Relaxed structures: I4/mmm In(101) on P63/mmc Be(0001)

9 cells of In(101) on 19 of Be(0001), with [1-1-1] along [7-810]; the film is strained by −0.6% and −1.3% in the plane and +1.8% along its normal. The learned potential PET-MAD placed the film on the substrate, for up to three pairs of terminations. DFT then relaxed up to 6 Å on each side of the interface, with the rest of the substrate held and the rest of the film rigid, and the same atoms of each slab alone.

The interface (Be114In45), relaxed in r2SCAN+rVV10:
159
Lattice="-1.1307 -9.7922 0 7.9149 -5.8753 0 0 0 35.84" pbc="T T F"
Be 6.783 -14.361 6.814
Be 3.391 -12.403 6.814
Be 5.653 -12.403 6.814
Be -0.001 -10.444 6.814
Be 2.261 -10.444 6.814
Be 4.522 -10.444 6.814
Be 6.783 -10.444 6.814
Be 1.13 -8.486 6.814
Be 3.391 -8.486 6.814
Be 5.653 -8.486 6.814
Be -0.001 -6.527 6.814
Be 2.261 -6.527 6.814
Be 4.522 -6.527 6.814
Be 6.783 -6.527 6.814
Be 1.13 -4.569 6.814
Be 3.391 -4.569 6.814
Be 5.653 -4.569 6.814
Be -0.001 -2.611 6.814
Be 2.261 -2.611 6.814
Be 4.523 -13.053 8.645
Be 6.784 -13.053 8.645
Be 1.131 -11.095 8.645
Be 3.392 -11.095 8.645
Be 5.654 -11.095 8.645
Be 0 -9.136 8.645
Be 2.261 -9.136 8.645
Be 4.523 -9.136 8.645
Be 6.784 -9.136 8.645
Be 1.131 -7.178 8.645
Be 3.392 -7.178 8.645
Be 5.654 -7.178 8.645
Be 0 -5.219 8.645
Be 2.261 -5.219 8.645
Be 4.523 -5.219 8.645
Be 6.784 -5.219 8.645
Be 1.131 -3.261 8.645
Be 3.392 -3.261 8.645
Be 0 -1.302 8.645
Be 6.787 -14.36 10.43
Be 3.395 -12.402 10.43
Be 5.656 -12.402 10.43
Be 0.003 -10.443 10.43
Be 2.264 -10.443 10.43
Be 4.526 -10.443 10.43
Be 6.787 -10.443 10.43
Be 1.134 -8.485 10.43
Be 3.395 -8.485 10.43
Be 5.656 -8.485 10.43
Be 0.003 -6.527 10.43
Be 2.264 -6.527 10.43
Be 4.526 -6.527 10.43
Be 6.787 -6.527 10.43
Be 1.134 -4.568 10.43
Be 3.395 -4.568 10.43
Be 5.656 -4.568 10.43
Be 0.003 -2.61 10.43
Be 2.264 -2.61 10.43
Be 4.527 -13.05 12.224
Be 6.79 -13.05 12.219
Be 1.135 -11.09 12.223
Be 3.396 -11.09 12.219
Be 5.657 -11.092 12.224
Be 0.004 -9.133 12.224
Be 2.265 -9.134 12.226
Be 4.527 -9.133 12.219
Be 6.788 -9.131 12.224
Be 1.135 -7.175 12.22
Be 3.396 -7.174 12.227
Be 5.657 -7.176 12.225
Be 0.004 -5.216 12.224
Be 2.265 -5.215 12.226
Be 4.527 -5.216 12.215
Be 6.788 -5.215 12.224
Be 1.135 -3.259 12.22
Be 3.396 -3.258 12.226
Be 0.005 -1.3 12.22
Be 6.788 -14.366 14.006
Be 3.396 -12.409 14.007
Be 5.657 -12.407 14.018
Be 4.53 -10.45 14.009
Be 0.005 -10.45 14.014
Be 2.265 -10.445 14.019
Be 6.79 -10.449 14.005
Be 1.138 -8.494 14.017
Be 3.394 -8.49 14.009
Be 5.66 -8.488 14.022
Be 0.005 -6.529 14.01
Be 2.27 -6.529 14.014
Be 4.527 -6.537 14.011
Be 6.788 -6.533 14.01
Be 1.136 -4.577 14.02
Be 3.391 -4.57 14.014
Be 5.662 -4.571 14.011
Be 0.002 -2.614 14.01
Be 2.27 -2.615 14.008
Be 4.528 -13.061 15.834
Be 6.787 -13.063 15.804
Be 1.128 -11.095 15.827
Be 3.403 -11.102 15.802
Be 5.653 -11.097 15.827
Be 0.001 -9.144 15.834
Be 4.523 -9.14 15.792
Be 6.788 -9.139 15.846
Be 1.13 -7.178 15.789
Be 5.657 -7.182 15.843
Be 0 -5.23 15.84
Be 4.526 -5.222 15.77
Be 6.781 -5.22 15.833
Be 1.136 -3.265 15.794
Be -0.003 -1.31 15.804
Be 2.261 -9.144 15.853
Be 3.395 -7.181 15.855
Be 2.264 -5.22 15.854
Be 3.394 -3.262 15.853
In 6.317 -13.919 18.313
In 3.729 -11.972 18.312
In 6.672 -10.597 18.311
In 1.006 -9.91 18.307
In 3.939 -8.671 18.315
In 7.028 -7.421 18.311
In 1.389 -6.57 18.306
In 4.443 -5.459 18.323
In 1.879 -3.36 18.305
In 0.021 -3.496 21.04
In 4.539 -13.973 21.074
In 1.911 -11.985 21.072
In 4.906 -10.687 21.057
In -0.751 -10.044 21.054
In 2.248 -8.718 21.083
In 5.274 -7.443 21.067
In -0.377 -6.762 21.053
In 2.65 -5.455 21.082
In 5.732 -12.506 23.839
In 3.093 -10.547 23.839
In 6.109 -9.242 23.839
In 0.455 -8.589 23.839
In 3.47 -7.283 23.839
In 6.485 -5.977 23.839
In 0.832 -5.325 23.839
In 3.847 -4.019 23.839
In 1.209 -2.061 23.839
In 6.468 -14.268 26.508
In 3.83 -12.31 26.508
In 6.845 -11.004 26.508
In 1.192 -10.351 26.508
In 4.207 -9.046 26.508
In 7.222 -7.74 26.508
In 1.569 -7.087 26.508
In 4.584 -5.782 26.508
In 1.946 -3.823 26.508
In 4.949 -10.782 29.231
In 2.31 -8.823 29.231
In 5.325 -7.518 29.231
In -0.328 -6.865 29.231
In 2.687 -5.559 29.231
In 5.702 -4.254 29.231
In 0.049 -3.601 29.231
In 3.064 -2.295 29.231
In 0.426 -0.337 29.231

The strained slab of I4/mmm In(101) alone (In45), relaxed in r2SCAN+rVV10:
45
Lattice="-1.1307 -9.7922 0 7.9149 -5.8753 0 0 0 24" pbc="T T F"
In 6.24 -13.77 6.644
In 3.602 -11.812 6.644
In 6.617 -10.506 6.644
In 0.963 -9.853 6.644
In 3.979 -8.548 6.644
In 6.994 -7.242 6.644
In 1.34 -6.589 6.644
In 4.356 -5.284 6.644
In 1.717 -3.325 6.644
In 4.487 -13.88 9.36
In 1.848 -11.922 9.36
In 4.864 -10.616 9.36
In -0.79 -9.963 9.36
In 2.225 -8.658 9.36
In 5.24 -7.352 9.36
In -0.413 -6.699 9.36
In 2.602 -5.394 9.36
In -0.036 -3.435 9.36
In 5.566 -12.269 11.993
In 2.927 -10.311 11.993
In 5.943 -9.005 11.993
In 0.289 -8.352 11.993
In 3.304 -7.047 11.993
In 6.319 -5.741 11.993
In 0.666 -5.088 11.993
In 3.681 -3.783 11.993
In 1.043 -1.824 11.993
In 6.303 -14.032 14.662
In 3.664 -12.073 14.662
In 6.679 -10.768 14.662
In 1.026 -10.115 14.662
In 4.041 -8.809 14.662
In 7.056 -7.504 14.662
In 1.403 -6.851 14.662
In 4.418 -5.545 14.662
In 1.78 -3.587 14.662
In 4.406 -13.81 17.384
In 1.767 -11.851 17.384
In 4.783 -10.546 17.384
In -0.871 -9.893 17.384
In 2.144 -8.587 17.384
In 5.16 -7.282 17.384
In -0.494 -6.629 17.384
In 2.521 -5.323 17.384
In -0.117 -3.365 17.384
